Relaxed crystal structures

Na3FeO3 (Cc), relaxed in r2SCAN+U:
{"group": "Cc", "cell": {"a": 13.175, "b": 10.675, "c": 6.1, "beta": 116.8}, "sites": [["Na", "4a", 0, 0.0248, 0], ["Na", "4a", 0.0176, 0.4777, 0.4135], ["Na", "4a", 0.1231, 0.2899, 0.881], ["Na", "4a", 0.2524, 0.0444, 0.9303], ["Na", "4a", 0.2616, 0.4727, 0.6589], ["Na", "4a", 0.3627, 0.2361, 0.3667], ["Fe", "4a", 0.1334, 0.2383, 0.3487], ["Fe", "4a", 0.3881, 0.2632, 0.9256], ["O", "4a", 0.1417, 0.4022, 0.2495], ["O", "4a", 0.1804, 0.1258, 0.1767], ["O", "4a", 0.2339, 0.2315, 0.69], ["O", "4a", 0.3851, 0.3991, 0.1103], ["O", "4a", 0.438, 0.1236, 0.128], ["O", "4a", 0.4802, 0.3041, 0.7692]]}

Na3FeO3 (P21/c), relaxed in r2SCAN+U:
{"group": "P2_1/c", "cell": {"a": 5.761, "b": 12.558, "c": 6.152, "beta": 121.88}, "sites": [["Na", "4e", 0.035, 0.0155, 0.2794], ["Na", "4e", 0.056, 0.2209, 0.694], ["Na", "4e", 0.4291, 0.0955, 0.1413], ["Fe", "4e", 0.4166, 0.6642, 0.7427], ["O", "4e", 0.049, 0.6275, 0.5478], ["O", "4e", 0.3209, 0.0625, 0.6974], ["O", "4e", 0.4686, 0.7297, 0.0459]]}
